Relaxed structures from a DFT study of As on Si's site at the Frank partial of interstitial type in Si (Fd-3m)

They can include metastable forms and reference structures, such as a clean host or a free molecule. Learned potentials proposed many of the starting structures, and made any amorphous part.

The defect in the dipole's cell (AsSi623, charge -1), relaxed in r2SCAN:
624
Lattice="20.0514 -20.3168 -0.0005 20.2121 20.3168 -0.0013 0 0 15.3992" pbc="T T T"
Si 25.352 -12.392 0.019
Si 18.633 -9.753 0.017
Si 14.098 -9.145 0.003
Si 20.885 -9.011 0.038
Si 14.131 -6.754 0.042
Si 25.563 6.769 0.041
Si 18.809 9.02 0.038
Si 25.599 9.161 0.002
Si 21.06 9.765 0.016
Si 14.343 12.4 0.019
Si 25.368 -10.048 0.057
Si 27.654 -9.519 0.101
Si 27.653 -7.136 0.119
Si 20.912 -6.66 0.078
Si 29.919 -6.556 0.13
Si 23.192 -5.976 0.099
Si 16.362 -5.887 0.066
Si 23.233 -3.602 0.138
Si 16.382 -3.509 0.117
Si 11.807 -2.801 0.118
Si 18.657 -2.735 0.127
Si 21.032 2.746 0.127
Si 27.868 2.818 0.119
Si 23.306 3.522 0.117
Si 16.452 3.609 0.139
Si 23.331 5.9 0.065
Si 16.498 5.984 0.099
Si 9.774 6.563 0.131
Si 18.778 6.669 0.078
Si 12.04 7.146 0.118
Si 12.039 9.527 0.102
Si 14.325 10.056 0.057
Si 29.93 -4.156 0.18
Si 25.518 -2.894 0.169
Si 18.708 -0.364 0.192
Si 20.98 0.375 0.191
Si 14.166 2.901 0.167
Si 9.755 4.167 0.176
Si 25.497 -0.478 0.277
Si 14.178 0.483 0.28
Si 11.921 -0.289 0.424
Si 27.745 0.312 0.435
Si 8.306 -1.341 1.471
Si 6.018 -1.139 1.596
Si 33.717 1.149 1.594
Si 31.444 1.393 1.568
Si 19.747 -19.146 1.747
Si 35.855 -1.949 1.736
Si 33.745 -1.11 1.671
Si 5.955 1.122 1.653
Si 3.845 1.954 1.737
Si 37.812 1.986 1.731
Si 22.094 18.344 1.728
Si 19.947 19.158 1.746
Si 17.546 -15.988 1.835
Si 6.407 -4.778 1.838
Si 8.522 -3.637 1.839
Si 31.159 3.687 1.844
Si 33.287 4.8 1.836
Si 22.145 16.001 1.832
Si 24.112 -16.062 1.867
Si 19.744 -15.2 1.852
Si 26.437 -13.251 1.943
Si 13.054 -13.188 1.867
Si 19.739 -12.868 1.896
Si 15.24 -12.217 1.887
Si 21.977 -12.144 1.918
Si 15.254 -9.858 1.924
Si 10.799 -9.561 1.89
Si 17.485 -9.011 1.945
Si 10.872 -7.19 1.885
Si 33.336 -4.732 1.899
Si 35.633 -4.249 1.866
Si 6.358 4.739 1.896
Si 28.82 7.207 1.885
Si 22.21 9.024 1.945
Si 28.899 9.579 1.888
Si 24.442 9.874 1.923
Si 17.717 12.153 1.917
Si 24.455 12.233 1.885
Si 19.954 12.879 1.895
Si 26.64 13.211 1.864
Si 13.255 13.258 1.943
Si 19.949 15.211 1.851
Si 28.738 -10.439 2.03
Si 22 -9.809 1.96
Si 24.277 -9.184 1.985
Si 31.002 -7.491 2.041
Si 24.3 -6.821 2.021
Si 17.509 -6.649 1.987
Si 26.582 -6.204 2.047
Si 12.977 -6.01 1.97
Si 19.772 -5.882 2.006
Si 12.977 -3.58 2.034
Si 19.806 -3.519 2.048
Si 15.23 -2.723 2.049
Si 24.456 2.735 2.049
Si 19.883 3.529 2.048
Si 26.706 3.596 2.037
Si 19.921 5.892 2.006
Si 26.717 6.026 1.969
Si 13.108 6.212 2.046
Si 22.184 6.661 1.987
Si 15.39 6.829 2.02
Si 8.69 7.499 2.04
Si 15.416 9.192 1.984
Si 17.693 9.818 1.959
Si 10.954 10.446 2.03
Si 26.616 -3.798 2.084
Si 28.894 -3.148 2.139
Si 22.092 -2.793 2.067
Si 22.118 -0.418 2.122
Si 17.571 0.428 2.124
Si 17.596 2.803 2.067
Si 10.791 3.159 2.135
Si 13.07 3.805 2.082
Si 15.308 -0.331 2.178
Si 24.379 0.343 2.18
Si 28.797 -0.71 2.424
Si 10.881 0.722 2.424
Si 8.831 -0.069 3.333
Si 30.844 0.066 3.355
Si 5.043 -1.935 3.543
Si 32.528 -1.591 3.577
Si 2.888 -1.164 3.644
Si 36.81 1.173 3.646
Si 7.155 1.594 3.573
Si 34.657 1.953 3.556
Si 20.759 -18.343 3.678
Si 36.848 -1.141 3.663
Si 2.845 1.151 3.661
Si 18.934 18.353 3.676
Si 20.822 -15.999 3.773
Si 23.04 -15.263 3.795
Si 16.447 -15.219 3.765
Si 16.407 -12.896 3.808
Si 23.069 -12.949 3.84
Si 18.625 -12.095 3.825
Si 11.946 -10.219 3.815
Si 9.721 -6.538 3.8
Si 5.201 -4.225 3.753
Si 9.747 -4.152 3.787
Si 32.247 -3.877 3.819
Si 7.442 3.881 3.817
Si 29.929 4.173 3.798
Si 34.486 4.243 3.754
Si 29.973 6.559 3.8
Si 32.094 7.735 3.795
Si 27.753 10.236 3.814
Si 21.068 12.106 3.824
Si 27.811 12.6 3.794
Si 23.285 12.909 3.805
Si 16.624 12.957 3.839
Si 23.244 15.233 3.763
Si 16.653 15.271 3.796
Si 18.87 16.009 3.771
Si 25.35 -12.393 3.869
Si 25.366 -10.05 3.907
Si 18.633 -9.754 3.867
Si 14.098 -9.146 3.852
Si 20.884 -9.011 3.888
Si 14.13 -6.755 3.891
Si 20.912 -6.66 3.928
Si 23.192 -5.976 3.949
Si 16.362 -5.888 3.916
Si 23.332 5.901 3.915
Si 16.499 5.984 3.948
Si 18.779 6.669 3.927
Si 25.564 6.769 3.891
Si 18.809 9.02 3.887
Si 25.599 9.161 3.851
Si 21.06 9.765 3.866
Si 14.325 10.057 3.907
Si 14.343 12.401 3.869
Si 27.652 -9.521 3.951
Si 27.65 -7.139 3.968
Si 29.915 -6.557 3.98
Si 29.933 -4.16 4.026
Si 23.235 -3.601 3.989
Si 16.382 -3.509 3.967
Si 25.52 -2.893 4.018
Si 11.807 -2.801 3.968
Si 18.657 -2.735 3.977
Si 18.709 -0.364 4.041
Si 20.981 0.375 4.041
Si 21.033 2.746 3.977
Si 27.879 2.814 3.969
Si 14.166 2.901 4.017
Si 23.307 3.521 3.968
Si 16.452 3.609 3.989
Si 9.755 4.167 4.025
Si 9.774 6.564 3.98
Si 12.039 7.146 3.968
Si 12.039 9.528 3.951
Si 25.508 -0.476 4.131
Si 14.179 0.483 4.13
Si 11.921 -0.289 4.273
Si 27.762 0.303 4.277
Si 8.306 -1.342 5.321
Si 31.382 1.359 5.333
Si 6.019 -1.14 5.446
Si 33.668 1.148 5.447
Si 33.736 -1.113 5.501
Si 5.955 1.122 5.503
Si 19.745 -19.147 5.598
Si 35.845 -1.946 5.586
Si 3.845 1.953 5.587
Si 37.811 1.985 5.583
Si 22.094 18.344 5.578
Si 19.947 19.157 5.596
Si 24.112 -16.063 5.717
Si 17.545 -15.989 5.684
Si 19.743 -15.201 5.702
Si 13.052 -13.194 5.717
Si 19.738 -12.869 5.746
Si 15.238 -12.22 5.737
Si 10.8 -9.562 5.74
Si 10.871 -7.19 5.735
Si 6.407 -4.778 5.688
Si 33.335 -4.733 5.746
Si 35.631 -4.246 5.716
Si 8.522 -3.637 5.689
Si 31.165 3.656 5.692
Si 6.357 4.739 5.746
Si 33.28 4.794 5.688
Si 28.822 7.207 5.736
Si 28.899 9.58 5.739
Si 24.455 12.234 5.734
Si 19.954 12.879 5.745
Si 26.64 13.21 5.714
Si 19.949 15.211 5.701
Si 22.145 16.001 5.682
Si 26.436 -13.252 5.793
Si 21.976 -12.145 5.768
Si 15.253 -9.86 5.774
Si 21.999 -9.809 5.81
Si 24.277 -9.185 5.834
Si 17.484 -9.013 5.795
Si 17.509 -6.65 5.837
Si 12.977 -6.011 5.82
Si 26.718 6.025 5.819
Si 22.184 6.662 5.836
Si 22.21 9.024 5.794
Si 15.415 9.192 5.834
Si 17.693 9.818 5.809
Si 24.442 9.874 5.773
Si 17.717 12.153 5.767
Si 13.254 13.258 5.793
Si 28.737 -10.44 5.88
Si 31.001 -7.492 5.889
Si 24.3 -6.822 5.87
Si 26.582 -6.205 5.896
Si 19.771 -5.882 5.856
Si 26.618 -3.799 5.932
Si 12.976 -3.581 5.883
Si 19.806 -3.519 5.898
Si 22.092 -2.793 5.917
Si 15.23 -2.723 5.899
Si 24.459 2.735 5.899
Si 17.596 2.803 5.916
Si 19.883 3.529 5.898
Si 26.71 3.595 5.884
Si 13.069 3.805 5.932
Si 19.921 5.892 5.855
Si 13.108 6.212 5.896
Si 15.39 6.829 5.87
Si 8.69 7.498 5.89
Si 10.953 10.445 5.88
Si 28.896 -3.151 5.985
Si 22.117 -0.418 5.973
Si 15.308 -0.331 6.027
Si 24.379 0.342 6.027
Si 17.572 0.428 5.973
Si 10.791 3.159 5.985
Si 28.807 -0.714 6.274
Si 10.881 0.722 6.273
Si 8.831 -0.069 7.183
Si 30.855 0.076 7.19
Si 5.044 -1.935 7.393
Si 32.531 -1.587 7.417
Si 7.156 1.594 7.422
Si 34.644 1.947 7.392
Si 20.759 -18.343 7.528
Si 2.889 -1.164 7.494
Si 36.846 -1.14 7.509
Si 2.845 1.151 7.511
Si 36.799 1.174 7.494
Si 18.932 18.353 7.525
Si 20.821 -16 7.622
Si 23.04 -15.263 7.645
Si 16.446 -15.221 7.615
Si 5.201 -4.225 7.603
Si 9.746 -4.152 7.637
Si 29.938 4.169 7.64
Si 34.487 4.238 7.602
Si 32.094 7.734 7.645
Si 27.811 12.599 7.644
Si 23.243 15.233 7.613
Si 16.653 15.271 7.643
Si 18.87 16.009 7.621
Si 16.407 -12.897 7.657
Si 23.068 -12.949 7.69
Si 25.35 -12.394 7.719
Si 18.624 -12.096 7.675
Si 11.945 -10.22 7.666
Si 18.633 -9.754 7.717
Si 14.098 -9.147 7.702
Si 20.884 -9.011 7.738
Si 14.13 -6.755 7.742
Si 9.721 -6.539 7.651
Si 32.247 -3.873 7.666
Si 7.442 3.881 7.667
Si 29.974 6.555 7.651
Si 25.565 6.77 7.74
Si 18.809 9.02 7.737
Si 25.599 9.162 7.701
Si 21.06 9.765 7.716
Si 27.753 10.235 7.666
Si 21.068 12.106 7.674
Si 14.343 12.399 7.717
Si 23.285 12.909 7.655
Si 16.623 12.957 7.689
Si 25.366 -10.05 7.757
Si 27.652 -9.522 7.801
Si 27.65 -7.14 7.817
Si 20.912 -6.66 7.778
Si 29.915 -6.558 7.829
Si 23.192 -5.976 7.798
Si 16.362 -5.888 7.766
Si 23.235 -3.601 7.838
Si 16.382 -3.509 7.817
Si 11.807 -2.802 7.818
Si 18.657 -2.735 7.827
Si 21.033 2.746 7.827
Si 27.882 2.814 7.817
Si 23.308 3.522 7.816
Si 16.452 3.609 7.838
Si 23.332 5.901 7.765
Si 16.498 5.984 7.798
Si 9.774 6.563 7.83
Si 18.778 6.669 7.777
Si 12.039 7.146 7.818
Si 12.039 9.527 7.801
Si 14.325 10.056 7.756
Si 29.934 -4.162 7.872
Si 25.52 -2.893 7.865
Si 18.709 -0.364 7.891
Si 20.981 0.375 7.89
Si 14.166 2.901 7.866
Si 9.755 4.167 7.875
Si 25.508 -0.475 7.979
Si 14.178 0.482 7.98
Si 11.92 -0.289 8.123
Si 27.763 0.303 8.118
Si 8.306 -1.341 9.17
Si 31.378 1.355 9.18
Si 6.019 -1.14 9.296
Si 33.738 -1.113 9.341
Si 33.665 1.148 9.292
Si 19.743 -19.147 9.448
Si 35.847 -1.946 9.434
Si 5.956 1.122 9.353
Si 3.846 1.953 9.436
Si 37.808 1.985 9.429
Si 22.094 18.344 9.428
Si 19.947 19.157 9.445
Si 17.544 -15.989 9.534
Si 6.407 -4.778 9.537
Si 8.521 -3.637 9.539
Si 31.166 3.653 9.541
Si 33.28 4.793 9.536
Si 22.145 16.001 9.532
Si 24.112 -16.063 9.566
Si 19.742 -15.201 9.552
Si 26.437 -13.252 9.643
Si 13.052 -13.195 9.566
Si 19.738 -12.869 9.596
Si 15.238 -12.22 9.586
Si 21.976 -12.145 9.618
Si 15.253 -9.86 9.624
Si 10.8 -9.563 9.591
Si 17.484 -9.013 9.645
Si 10.871 -7.191 9.586
Si 33.337 -4.735 9.59
Si 35.632 -4.247 9.564
Si 6.357 4.739 9.596
Si 28.824 7.204 9.587
Si 22.21 9.024 9.644
Si 28.899 9.577 9.591
Si 24.442 9.874 9.623
Si 17.717 12.153 9.616
Si 24.455 12.233 9.585
Si 19.954 12.879 9.595
Si 26.64 13.21 9.565
Si 13.255 13.257 9.641
Si 19.949 15.211 9.55
Si 28.738 -10.439 9.729
Si 21.999 -9.809 9.659
Si 24.277 -9.185 9.684
Si 31.002 -7.493 9.737
Si 24.3 -6.822 9.72
Si 17.509 -6.65 9.687
Si 26.581 -6.206 9.745
Si 12.977 -6.012 9.67
Si 19.772 -5.882 9.706
Si 12.976 -3.581 9.733
Si 19.806 -3.519 9.748
Si 15.23 -2.724 9.749
Si 24.458 2.736 9.748
Si 19.882 3.529 9.747
Si 26.709 3.597 9.729
Si 19.921 5.892 9.705
Si 26.718 6.026 9.669
Si 13.108 6.212 9.746
Si 22.184 6.662 9.686
Si 15.39 6.83 9.72
Si 8.69 7.498 9.74
Si 15.415 9.193 9.684
Si 17.693 9.818 9.659
Si 10.954 10.445 9.729
Si 26.616 -3.8 9.779
Si 28.894 -3.156 9.83
Si 22.092 -2.792 9.765
Si 22.117 -0.418 9.823
Si 17.571 0.428 9.823
Si 17.596 2.803 9.766
Si 10.791 3.159 9.835
Si 13.07 3.805 9.782
Si 15.308 -0.331 9.877
Si 24.379 0.344 9.874
Si 28.802 -0.718 10.114
Si 10.881 0.722 10.123
Si 8.831 -0.069 11.032
Si 30.852 0.055 11.032
Si 5.043 -1.935 11.243
Si 34.647 1.952 11.231
Si 32.533 -1.598 11.254
Si 2.888 -1.164 11.343
Si 36.801 1.175 11.344
Si 7.156 1.594 11.273
Si 20.76 -18.343 11.375
Si 36.849 -1.14 11.356
Si 2.846 1.151 11.36
Si 18.935 18.353 11.375
Si 20.822 -15.999 11.472
Si 23.041 -15.263 11.494
Si 16.447 -15.22 11.465
Si 16.407 -12.896 11.507
Si 23.069 -12.949 11.539
Si 18.625 -12.095 11.525
Si 11.946 -10.22 11.517
Si 9.721 -6.538 11.501
Si 5.201 -4.225 11.453
Si 9.747 -4.152 11.487
Si 32.251 -3.882 11.513
Si 7.442 3.881 11.517
Si 29.939 4.164 11.488
Si 34.486 4.242 11.452
Si 29.977 6.553 11.504
Si 32.095 7.734 11.495
Si 27.752 10.236 11.516
Si 21.068 12.106 11.523
Si 27.811 12.6 11.494
Si 23.285 12.909 11.505
Si 16.624 12.957 11.538
Si 23.243 15.233 11.463
Si 16.653 15.271 11.492
Si 18.87 16.01 11.471
Si 25.351 -12.393 11.568
Si 25.367 -10.049 11.606
Si 18.633 -9.754 11.567
Si 14.098 -9.147 11.552
Si 20.885 -9.011 11.587
Si 14.13 -6.755 11.592
Si 20.913 -6.66 11.627
Si 23.193 -5.975 11.648
Si 16.362 -5.888 11.615
Si 23.332 5.901 11.615
Si 16.498 5.984 11.648
Si 18.778 6.669 11.627
Si 25.564 6.769 11.59
Si 18.809 9.02 11.587
Si 25.599 9.161 11.552
Si 21.06 9.765 11.566
Si 14.325 10.057 11.607
Si 14.343 12.4 11.567
Si 27.653 -9.521 11.651
Si 27.651 -7.139 11.666
Si 29.917 -6.561 11.678
Si 29.938 -4.164 11.714
Si 23.234 -3.6 11.688
Si 16.381 -3.509 11.667
Si 25.52 -2.893 11.713
Si 11.807 -2.801 11.668
Si 18.656 -2.735 11.676
Si 18.707 -0.364 11.741
Si 20.979 0.375 11.739
Si 21.032 2.746 11.676
Si 27.878 2.823 11.665
Si 14.166 2.901 11.716
Si 23.306 3.522 11.665
Si 16.452 3.609 11.688
Si 9.755 4.167 11.725
Si 9.774 6.563 11.68
Si 12.04 7.146 11.668
Si 12.039 9.528 11.651
Si 25.503 -0.476 11.83
Si 14.178 0.483 11.83
Si 27.759 0.315 11.949
Si 11.921 -0.289 11.973
Si 8.306 -1.341 13.02
Si 31.405 1.359 12.994
Si 6.018 -1.139 13.145
Si 33.689 1.151 13.14
Si 33.752 -1.109 13.164
Si 5.955 1.122 13.203
Si 19.748 -19.147 13.296
Si 35.858 -1.948 13.284
Si 3.845 1.954 13.286
Si 37.814 1.986 13.276
Si 22.094 18.344 13.278
Si 19.947 19.158 13.295
Si 24.112 -16.062 13.416
Si 17.547 -15.987 13.383
Si 19.745 -15.2 13.401
Si 13.05 -13.196 13.417
Si 19.74 -12.867 13.445
Si 15.237 -12.221 13.436
Si 10.799 -9.561 13.44
Si 10.872 -7.19 13.435
Si 6.407 -4.777 13.387
Si 33.336 -4.734 13.441
Si 35.633 -4.248 13.415
Si 8.522 -3.637 13.389
Si 31.158 3.653 13.401
Si 6.358 4.739 13.445
Si 33.28 4.79 13.387
Si 28.822 7.206 13.435
Si 28.899 9.578 13.44
Si 24.455 12.234 13.434
Si 19.954 12.879 13.445
Si 26.64 13.211 13.414
Si 19.949 15.211 13.4
Si 22.145 16.001 13.382
Si 26.437 -13.252 13.493
Si 21.978 -12.143 13.467
Si 15.252 -9.861 13.474
Si 22.002 -9.806 13.509
Si 24.28 -9.181 13.534
Si 17.484 -9.013 13.495
Si 17.508 -6.65 13.536
Si 12.977 -6.01 13.52
Si 26.717 6.026 13.519
Si 22.183 6.662 13.536
Si 22.21 9.024 13.494
Si 15.416 9.192 13.534
Si 17.693 9.818 13.509
Si 24.442 9.874 13.473
Si 17.717 12.153 13.466
Si 13.256 13.256 13.493
Si 28.738 -10.439 13.579
Si 31.002 -7.492 13.588
Si 24.304 -6.816 13.57
Si 26.588 -6.2 13.595
Si 19.771 -5.882 13.556
Si 26.617 -3.788 13.631
Si 12.977 -3.581 13.583
Si 19.805 -3.519 13.597
Si 22.091 -2.793 13.615
Si 15.23 -2.723 13.599
Si 24.455 2.736 13.597
Si 17.596 2.803 13.616
Si 19.882 3.529 13.597
Si 26.705 3.596 13.581
Si 13.07 3.805 13.632
Si 19.92 5.892 13.555
Si 13.108 6.212 13.596
Si 15.39 6.829 13.57
Si 8.69 7.498 13.59
Si 10.954 10.445 13.58
Si 28.91 -3.159 13.678
Si 22.114 -0.418 13.671
Si 15.308 -0.331 13.727
Si 24.374 0.344 13.724
Si 17.571 0.428 13.673
Si 10.791 3.159 13.685
Si 28.747 -0.719 13.971
Si 10.881 0.722 13.973
Si 8.831 -0.069 14.882
As 30.876 0.071 14.913
Si 5.043 -1.935 15.092
Si 32.618 -1.611 15.107
Si 7.156 1.594 15.122
Si 34.661 1.958 15.084
Si 20.76 -18.342 15.226
Si 2.888 -1.164 15.193
Si 36.848 -1.138 15.21
Si 2.846 1.151 15.21
Si 36.812 1.176 15.191
Si 18.934 18.353 15.225
Si 20.822 -15.999 15.322
Si 23.041 -15.262 15.344
Si 16.451 -15.218 15.315
Si 5.201 -4.225 15.303
Si 9.747 -4.152 15.337
Si 29.922 4.167 15.34
Si 34.49 4.246 15.301
Si 32.094 7.736 15.344
Si 27.811 12.6 15.343
Si 23.244 15.233 15.313
Si 16.654 15.27 15.343
Si 18.871 16.009 15.321
Si 16.408 -12.895 15.357
Si 23.07 -12.948 15.389
Si 18.626 -12.095 15.374
Si 11.946 -10.219 15.366
Si 9.721 -6.538 15.35
Si 32.244 -3.884 15.366
Si 7.442 3.881 15.367
Si 29.975 6.557 15.351
Si 27.752 10.237 15.364
Si 21.068 12.106 15.373
Si 23.285 12.909 15.355
Si 16.624 12.956 15.388
